Relaxed point defects in K3Cu3SSe2 (Cmcm)

Each is one defect in a periodic cell, named by the atoms that it adds and removes. Nearby atoms may have rearranged, and its site needn't be the most stable one. Unless it was free, the lattice is the bulk crystal's, which may come from another functional.

One S vacancy (Cu18K18S5Se12, charge +2), loosely relaxed in r2SCAN+rVV10:
53
Lattice="0 0 -9.4861 -12.223 0 0 -6.1115 10.5856 0" pbc="T T T"
Cu -9.707 0.897 -7.114
Cu -2.502 0.904 -7.113
Cu -6.11 1.056 -7.113
Se -8.081 2.42 -7.111
Se -4.139 2.419 -7.116
Cu -8.015 4.764 -7.115
Cu -4.203 4.763 -7.114
Cu -12.218 5.285 -7.116
Se -14.365 5.902 -7.115
Se -10.072 5.902 -7.112
S -6.108 5.853 -7.114
Cu -6.108 8.053 -7.114
Cu -14.145 8.29 -7.114
Cu -10.275 8.294 -7.115
Se -16.331 9.3 -7.113
Se -8.101 9.311 -7.114
S -12.211 9.401 -7.113
K -14.264 3.549 -4.725
K -10.18 3.546 -4.726
K -6.11 3.54 -4.674
K -4.109 7.05 -4.673
K -8.11 7.052 -4.672
K -6.109 10.555 -4.729
K -12.222 7.118 -4.644
K -14.182 10.56 -4.646
K -10.259 10.56 -4.646
Se -10.192 1.182 -2.371
S -6.114 1.189 -2.37
Se -2.028 1.182 -2.371
Cu -8.073 2.301 -2.371
Cu -4.151 2.296 -2.371
Cu -12.218 2.458 -2.372
S -12.225 4.711 -2.37
Se -8.149 4.704 -2.371
Se -4.075 4.7 -2.369
Cu -14.181 5.824 -2.372
Cu -10.269 5.823 -2.372
Cu -6.109 5.992 -2.371
Se -14.268 8.229 -2.37
Se -10.18 8.229 -2.37
S -6.111 8.248 -2.371
Cu -16.378 9.376 -2.371
Cu -8.067 9.375 -2.37
Cu -12.223 9.503 -2.371
K -6.113 3.54 -0.067
K -8.111 7.049 -0.07
K -12.222 7.118 -0.099
K -4.109 7.05 -0.068
K -14.182 10.56 -0.094
K -10.26 10.559 -0.095
K -14.263 3.548 -0.018
K -10.178 3.547 -0.015
K -6.109 10.554 -0.013

One S vacancy (Cu18K18S5Se12, charge -2), loosely relaxed in r2SCAN+rVV10:
53
Lattice="0 0 -9.4861 -12.223 0 0 -6.1115 10.5856 0" pbc="T T T"
K -14.196 3.487 -9.467
K -8.146 7.043 -9.462
K -4.063 0.021 -9.412
K -8.233 0.052 -9.408
K -6.117 3.515 -9.438
K -12.219 7.003 -9.428
K -4.084 7.068 -9.442
Cu -10.987 1.655 -7.386
Cu -6.105 1.115 -7.114
Se -8.21 2.351 -7.13
Se -3.992 2.352 -7.099
Cu -12.162 3.766 -7.103
Cu -8.077 4.745 -7.11
Cu -4.156 4.746 -7.119
Se -14.223 5.818 -7.14
Se -10.25 5.784 -7.092
S -6.118 5.874 -7.113
Cu -6.122 8.132 -7.114
Cu -10.239 8.246 -7.117
Cu -14.217 8.264 -7.113
S -12.219 9.38 -7.119
Se -8.122 9.444 -7.129
Se -16.344 9.453 -7.097
Cu -1.171 1.716 -6.876
K -8.155 0.016 -4.82
K -3.996 0.053 -4.816
K -6.091 3.514 -4.785
K -12.238 6.988 -4.796
K -4.082 7.048 -4.77
K -8.148 7.06 -4.781
K -10.205 3.471 -4.74
K -6.091 10.546 -4.694
K -2.128 3.622 -4.639
Se -10.168 1.169 -2.407
S -6.111 1.176 -2.369
Cu -8.053 2.293 -2.399
Cu -12.213 2.448 -2.373
S -12.225 4.72 -2.361
Se -8.139 4.72 -2.427
Cu -10.28 5.848 -2.394
Cu -6.109 5.99 -2.371
Se -14.254 8.247 -2.37
Se -10.191 8.246 -2.37
S -6.115 8.233 -2.377
Cu -16.371 9.36 -2.369
Cu -8.075 9.369 -2.379
Cu -12.221 9.509 -2.371
Se -2.05 1.18 -2.341
Cu -4.165 2.293 -2.332
Se -4.084 4.719 -2.301
Cu -14.17 5.852 -2.323
K -10.087 3.602 -0.112
K -6.138 10.524 -0.064

One Se vacancy (Cu18K18S6Se11, charge +2), loosely relaxed in r2SCAN+rVV10:
53
Lattice="0 0 -9.4861 -12.223 0 0 -6.1115 10.5856 0" pbc="T T T"
Cu -5.575 0.764 -7.116
Cu -10.797 0.919 -7.111
Cu -1.914 1.185 -7.118
S -12.275 2.438 -7.122
Se -4.02 2.396 -7.117
Cu -12.265 4.653 -7.115
Cu -4.107 4.755 -7.116
Cu -8.054 5.362 -7.116
Se -14.265 5.87 -7.12
Se -10.241 5.878 -7.121
S -6.003 5.883 -7.118
Cu -6.157 8.124 -7.115
Cu -14.202 8.215 -7.118
Cu -10.275 8.292 -7.115
Se -16.281 9.341 -7.119
S -12.276 9.311 -7.118
Se -8.162 9.396 -7.119
K -14.237 3.543 -4.695
K -10.219 3.526 -4.744
K -6.111 3.544 -4.745
K -12.236 7.046 -4.69
K -4.085 7.052 -4.69
K -14.231 10.577 -4.746
K -8.143 7.124 -4.631
K -6.158 10.535 -4.634
K -10.138 10.56 -4.638
Se -10.173 1.18 -2.377
S -6.114 1.184 -2.375
Se -2.029 1.197 -2.376
Cu -8.063 2.299 -2.373
Cu -4.164 2.309 -2.373
Cu -12.196 2.455 -2.373
S -12.229 4.707 -2.375
Se -8.154 4.699 -2.378
Se -4.086 4.704 -2.377
Cu -14.184 5.835 -2.374
Cu -10.278 5.819 -2.372
Cu -6.112 5.981 -2.373
Se -14.261 8.245 -2.377
Se -10.198 8.229 -2.376
S -6.107 8.234 -2.377
Cu -16.373 9.374 -2.371
Cu -8.068 9.375 -2.372
Cu -12.224 9.508 -2.373
K -14.239 3.544 -0.058
K -12.235 7.048 -0.062
K -8.142 7.123 -0.121
K -4.086 7.051 -0.063
K -6.159 10.535 -0.118
K -10.138 10.56 -0.112
K -10.218 3.527 -0.008
K -6.11 3.543 -0.005
K -14.23 10.577 -0.005

One K vacancy (Cu18K17S6Se12, charge -1), relaxed in r2SCAN+rVV10:
53
Lattice="0 0 -9.4861 -12.223 0 0 -6.1115 10.5856 0" pbc="T T T"
Se -10.178 5.877 -7.151
Cu -6.112 1.086 -7.12
Cu -10.318 1.188 -7.132
Cu -1.892 1.195 -7.13
Se -8.16 2.341 -7.13
Se -4.056 2.337 -7.128
Cu -12.223 4.604 -7.125
Cu -8.053 4.746 -7.125
Cu -4.157 4.743 -7.127
Se -14.26 5.879 -7.148
S -6.104 5.875 -7.134
Cu -6.115 8.147 -7.123
Cu -14.181 8.294 -7.123
Cu -10.265 8.292 -7.122
Se -16.298 9.399 -7.081
S -12.221 9.409 -7.13
Se -8.147 9.403 -7.082
S -12.215 2.372 -7.041
K -14.24 3.53 -4.75
K -10.203 3.53 -4.751
K -12.224 7.059 -4.754
K -8.139 0.001 -4.749
K -4.083 0 -4.749
K 0.001 0 -4.75
K -6.111 3.525 -4.746
K -8.13 7.054 -4.748
K -4.095 7.055 -4.749
S -6.119 8.213 -2.458
Se -10.187 1.182 -2.418
S -6.114 1.175 -2.368
Se -2.036 1.187 -2.418
Cu -8.07 2.294 -2.368
Cu -4.154 2.29 -2.367
Cu -12.219 2.439 -2.369
S -12.23 4.71 -2.367
Se -8.157 4.708 -2.351
Se -4.074 4.705 -2.353
Cu -14.178 5.841 -2.374
Cu -10.282 5.838 -2.374
Cu -6.112 5.981 -2.368
Se -14.279 8.247 -2.374
Se -10.173 8.244 -2.372
Cu -16.442 9.39 -2.362
Cu -8.014 9.398 -2.362
Cu -12.222 9.498 -2.379
K -14.186 3.448 -0.002
K -10.258 3.447 -0.002
K -6.11 3.519 -0.006
K -12.224 7.068 -0.009
K -8.077 7.138 -0.011
K -4.148 7.138 -0.01
K -14.34 10.583 -0.007
K -10.105 10.584 -0.005

One Cu vacancy (Cu17K18S6Se12, charge -1), relaxed in r2SCAN+rVV10:
53
Lattice="0 0 -9.4861 -12.223 0 0 -6.1115 10.5856 0" pbc="T T T"
K -8.133 0.001 -9.475
K -4.088 0.002 -9.474
K -6.109 3.537 -9.474
K -8.13 7.051 -9.473
K -4.09 7.051 -9.471
K -6.111 10.583 -9.468
K -14.13 3.565 -9.369
K -10.315 3.57 -9.367
K -12.221 6.999 -9.412
Cu -6.118 1.09 -7.114
Cu -10.281 1.201 -7.117
Cu -1.942 1.202 -7.112
S -12.222 2.283 -7.116
Se -4.072 2.343 -7.114
Se -8.155 2.354 -7.115
Cu -8.076 4.78 -7.113
Cu -4.135 4.772 -7.115
Se -14.275 5.911 -7.115
Se -10.169 5.902 -7.114
S -6.102 5.861 -7.115
Cu -6.113 8.122 -7.115
Cu -14.179 8.287 -7.115
Cu -10.26 8.278 -7.113
Se -16.293 9.398 -7.114
S -12.215 9.413 -7.115
Se -8.149 9.403 -7.115
K -14.13 3.565 -4.861
K -10.316 3.57 -4.864
K -8.133 0.002 -4.755
K -4.088 0.001 -4.755
K -6.11 3.537 -4.755
K -12.222 6.999 -4.818
K -8.13 7.052 -4.757
K -4.089 7.05 -4.759
K -6.11 10.584 -4.763
Se -10.187 1.192 -2.372
S -6.113 1.177 -2.372
Se -2.034 1.191 -2.372
Cu -8.069 2.303 -2.372
Cu -4.152 2.297 -2.372
Cu -12.218 2.457 -2.371
S -12.227 4.709 -2.372
Se -8.161 4.703 -2.372
Se -4.068 4.7 -2.372
Cu -14.174 5.828 -2.372
Cu -10.281 5.828 -2.372
Cu -6.11 5.987 -2.372
Se -14.258 8.233 -2.372
Se -10.19 8.234 -2.372
S -6.11 8.242 -2.372
Cu -16.378 9.377 -2.372
Cu -8.065 9.375 -2.371
Cu -12.222 9.495 -2.372

One interstitial S atom (Cu18K18S7Se12, charge -2), loosely relaxed in r2SCAN+rVV10:
55
Lattice="0 0 -9.4861 -12.223 0 0 -6.1115 10.5856 0" pbc="T T T"
K -12.215 6.97 -9.484
S -12.216 2.369 -8.898
Cu -10.66 1.483 -7.268
Cu -1.575 1.481 -7.27
Cu -12.236 4.145 -7.271
Cu -6.114 1.089 -7.166
Se -8.19 2.339 -7.153
Se -4.027 2.332 -7.153
Se -14.22 5.834 -7.153
Cu -14.202 8.271 -7.169
Cu -10.233 8.257 -7.164
Se -16.321 9.441 -7.172
S -12.214 9.385 -7.157
Se -8.116 9.442 -7.172
Cu -8.047 4.746 -7.115
Cu -4.136 4.741 -7.116
Se -10.2 5.824 -7.148
S -6.091 5.857 -7.143
Cu -6.108 8.113 -7.138
S -12.228 2.342 -5.835
K -8.218 0.036 -4.842
K -4.005 0.035 -4.842
K -6.107 3.491 -4.814
K -12.221 6.959 -4.832
K -16.283 7.076 -4.819
K -8.155 7.075 -4.82
K -6.107 10.357 -4.653
K -10.064 3.621 -4.623
K -2.161 3.625 -4.616
Se -4.117 4.749 -2.452
Se -8.106 4.751 -2.456
Cu -6.109 5.993 -2.453
Se -10.155 1.164 -2.407
S -6.114 1.183 -2.418
Se -2.058 1.172 -2.413
Cu -8.06 2.286 -2.413
Cu -4.162 2.28 -2.414
S -12.222 4.725 -2.386
Cu -14.142 5.863 -2.39
Cu -10.301 5.861 -2.399
Se -14.251 8.246 -2.42
Se -10.195 8.245 -2.423
S -6.115 8.202 -2.445
Cu -16.357 9.366 -2.413
Cu -8.09 9.374 -2.414
Cu -12.221 9.516 -2.423
Cu -12.203 2.439 -1.785
K -9.846 3.713 -0.119
K -2.369 3.707 -0.125
K -6.109 10.224 -0.131
K -8.194 0.029 0
K -4.026 0.028 -0.001
K -6.108 3.514 -0.023
K -16.296 7.059 -0.022
K -8.143 7.061 -0.023

One interstitial Se atom (Cu18K18S6Se13, charge -2), loosely relaxed in r2SCAN+rVV10:
55
Lattice="0 0 -9.4861 -12.223 0 0 -6.1115 10.5856 0" pbc="T T T"
K -8.212 0.04 -9.482
K -4.006 0.039 -9.483
K -12.215 6.943 -9.48
Se -12.22 2.362 -8.929
Cu -6.114 1.087 -7.153
Cu -10.614 1.445 -7.195
Cu -1.624 1.451 -7.196
Cu -12.226 4.204 -7.209
Cu -14.199 8.273 -7.158
Cu -10.236 8.259 -7.156
Se -16.319 9.44 -7.155
S -12.214 9.385 -7.162
Se -8.117 9.437 -7.154
Se -8.182 2.339 -7.136
Se -4.037 2.335 -7.137
Cu -8.042 4.746 -7.11
Cu -4.14 4.743 -7.112
Se -14.22 5.837 -7.138
Se -10.194 5.83 -7.133
S -6.092 5.858 -7.149
Cu -6.108 8.11 -7.123
S -12.23 2.342 -5.824
K -8.198 0.026 -4.835
K -4.025 0.024 -4.836
K -6.108 3.49 -4.81
K -12.22 6.983 -4.827
K -16.282 7.073 -4.816
K -8.157 7.071 -4.817
K -6.11 10.376 -4.656
K -10.05 3.625 -4.623
K -2.16 3.621 -4.621
Se -4.124 4.75 -2.47
Se -8.101 4.751 -2.475
Cu -6.111 5.992 -2.459
S -6.115 8.198 -2.463
Se -10.15 1.16 -2.44
S -6.113 1.184 -2.4
Se -2.065 1.166 -2.447
Cu -8.06 2.283 -2.434
Cu -4.161 2.279 -2.433
S -12.223 4.74 -2.437
Cu -14.149 5.866 -2.416
Cu -10.296 5.863 -2.427
Se -14.252 8.246 -2.402
Se -10.196 8.246 -2.404
Cu -16.357 9.365 -2.437
Cu -8.092 9.372 -2.436
Cu -12.222 9.516 -2.378
Cu -12.207 2.451 -1.92
K -9.797 3.74 -0.124
K -2.418 3.734 -0.13
K -6.111 10.165 -0.134
K -6.109 3.509 -0.025
K -16.293 7.059 -0.022
K -8.147 7.058 -0.023

One interstitial K atom (Cu18K19S6Se12, charge +1), loosely relaxed in r2SCAN+rVV10:
55
Lattice="0 0 -9.4861 -12.223 0 0 -6.1115 10.5856 0" pbc="T T T"
K -12.731 3.944 -9.462
K -8.127 7.084 -9.455
K -4.116 7.061 -9.466
K -12.21 7.189 -9.456
K -3.193 3.246 -9.428
K -9.838 3.461 -9.42
K -6.285 3.558 -9.434
K -10.243 10.528 -9.405
K -14.262 10.555 -9.423
K -6.112 10.584 -9.412
Se -14.263 5.785 -7.166
Se -10.176 5.867 -7.129
S -6.121 5.871 -7.093
Cu -6.136 8.129 -7.091
Cu -14.222 8.215 -7.116
Cu -10.268 8.284 -7.085
S -12.259 9.344 -7.083
Se -16.311 9.386 -7.077
Se -8.161 9.41 -7.073
Cu -6.159 1.001 -7.018
Cu -10.271 1.195 -7.017
Cu -1.978 1.232 -7.017
Se -8.14 2.318 -7.013
Cu -4.208 4.734 -6.972
Cu -8.057 4.752 -7.027
S -12.22 2.318 -6.941
Se -4.165 2.277 -6.775
Cu -12.147 4.602 -6.833
K -10.115 3.51 -4.712
K -2.052 3.523 -4.702
K -6.199 3.557 -4.673
K -12.236 7.133 -4.747
K -8.146 7.089 -4.701
K -4.092 7.088 -4.724
K -14.259 10.543 -4.687
K -10.205 10.501 -4.651
K -6.126 10.554 -4.673
S -12.194 4.758 -2.71
Cu -4.243 2.291 -2.478
Cu -12.18 2.461 -2.468
Cu -8.071 2.298 -2.37
Se -8.152 4.735 -2.353
Se -4.122 4.751 -2.448
Cu -14.176 5.816 -2.381
Cu -10.274 5.851 -2.372
Cu -6.138 6.047 -2.369
Se -10.188 1.188 -2.294
S -6.143 1.173 -2.286
Se -14.265 8.23 -2.319
Se -10.18 8.251 -2.303
S -6.126 8.285 -2.319
Cu -16.377 9.371 -2.306
Cu -8.073 9.423 -2.272
Cu -12.229 9.5 -2.317
Se -2.048 1.255 -2.25

One interstitial Cu atom (Cu19K18S6Se12, charge +1), relaxed in r2SCAN+rVV10:
55
Lattice="0 0 -9.4861 -12.223 0 0 -6.1115 10.5856 0" pbc="T T T"
Cu -6.251 1.004 -7.114
Cu -1.933 1.145 -7.116
Cu -10.21 1.177 -7.113
S -12.189 2.322 -7.113
Se -4.142 2.284 -7.111
Se -8.159 2.372 -7.112
Cu -2.091 3.54 -7.113
Cu -12.145 4.598 -7.115
Cu -4.201 4.746 -7.115
Cu -8.045 4.759 -7.114
Se -14.251 5.924 -7.111
Se -10.16 5.877 -7.112
S -6.11 5.879 -7.113
Cu -6.129 8.123 -7.113
Cu -10.259 8.271 -7.114
Cu -14.187 8.405 -7.114
Se -16.321 9.392 -7.113
S -12.199 9.378 -7.113
Se -8.15 9.385 -7.112
K -8.14 0.006 -4.704
K -10.18 3.534 -4.725
K -6.125 3.529 -4.725
K -12.204 7.072 -4.732
K -8.127 7.057 -4.727
K -4.107 7.069 -4.729
K -10.214 10.567 -4.729
K -6.102 10.566 -4.725
K -14.234 3.548 -4.412
Se -2.027 1.141 -2.37
Se -10.179 1.182 -2.369
S -6.116 1.18 -2.369
Cu -8.062 2.308 -2.371
Cu -4.168 2.284 -2.37
Cu -12.176 2.457 -2.37
S -12.21 4.744 -2.37
Se -8.142 4.708 -2.369
Se -4.097 4.727 -2.37
Cu -10.25 5.84 -2.37
Cu -14.175 5.912 -2.37
Cu -6.12 5.997 -2.371
Se -10.19 8.234 -2.368
S -6.11 8.241 -2.369
Se -14.265 8.268 -2.369
Cu -8.069 9.345 -2.371
Cu -16.387 9.377 -2.371
Cu -12.217 9.506 -2.372
K -14.235 3.548 -0.328
K -8.139 0.006 -0.034
K -10.181 3.535 -0.014
K -6.124 3.529 -0.014
K -12.205 7.071 -0.006
K -8.127 7.057 -0.011
K -4.106 7.069 -0.01
K -10.214 10.568 -0.01
K -6.103 10.565 -0.015

Se in place of one Cu atom (Cu17K18S6Se13, charge +1), relaxed in r2SCAN+rVV10:
54
Lattice="0 0 -9.4861 -12.223 0 0 -6.1115 10.5856 0" pbc="T T T"
K -10.25 3.544 -9.482
Cu -6.112 1.093 -7.114
Cu -2.002 1.138 -7.115
Cu -10.208 1.165 -7.116
S -12.223 1.984 -7.116
Se -8.14 2.349 -7.115
Se -4.068 2.33 -7.116
Se -12.269 4.695 -7.113
Cu -8.023 4.741 -7.116
Cu -4.202 4.714 -7.115
S -6.098 5.883 -7.116
Se -14.48 6.045 -7.119
Se -9.95 6.063 -7.113
Cu -6.094 8.13 -7.115
Cu -14.163 8.375 -7.115
Cu -10.265 8.374 -7.115
Se -16.288 9.371 -7.116
S -12.213 9.437 -7.116
Se -8.132 9.359 -7.115
K -8.123 0.013 -4.707
K -4.097 0.006 -4.709
K -14.204 3.523 -4.741
K -10.252 3.543 -4.75
K -6.113 3.509 -4.705
K -12.215 7.028 -4.731
K -8.082 7.08 -4.661
K -4.128 7.077 -4.661
K -6.108 10.526 -4.682
Se -10.187 1.185 -2.373
S -6.114 1.177 -2.373
Se -2.034 1.185 -2.373
Cu -8.07 2.299 -2.372
Cu -4.155 2.295 -2.372
Cu -12.216 2.453 -2.372
S -12.224 4.708 -2.372
Se -8.157 4.7 -2.373
Se -4.067 4.7 -2.373
Cu -14.168 5.832 -2.372
Cu -10.276 5.83 -2.372
Cu -6.111 5.977 -2.372
Se -14.258 8.237 -2.372
Se -10.19 8.234 -2.374
S -6.113 8.239 -2.373
Cu -16.376 9.378 -2.372
Cu -8.073 9.379 -2.373
Cu -12.223 9.498 -2.371
K -8.085 7.079 -0.084
K -4.13 7.077 -0.084
K -6.109 10.525 -0.064
K -8.123 0.013 -0.039
K -4.097 0.006 -0.037
K -14.202 3.521 -0.004
K -6.113 3.509 -0.04
K -12.213 7.029 -0.014
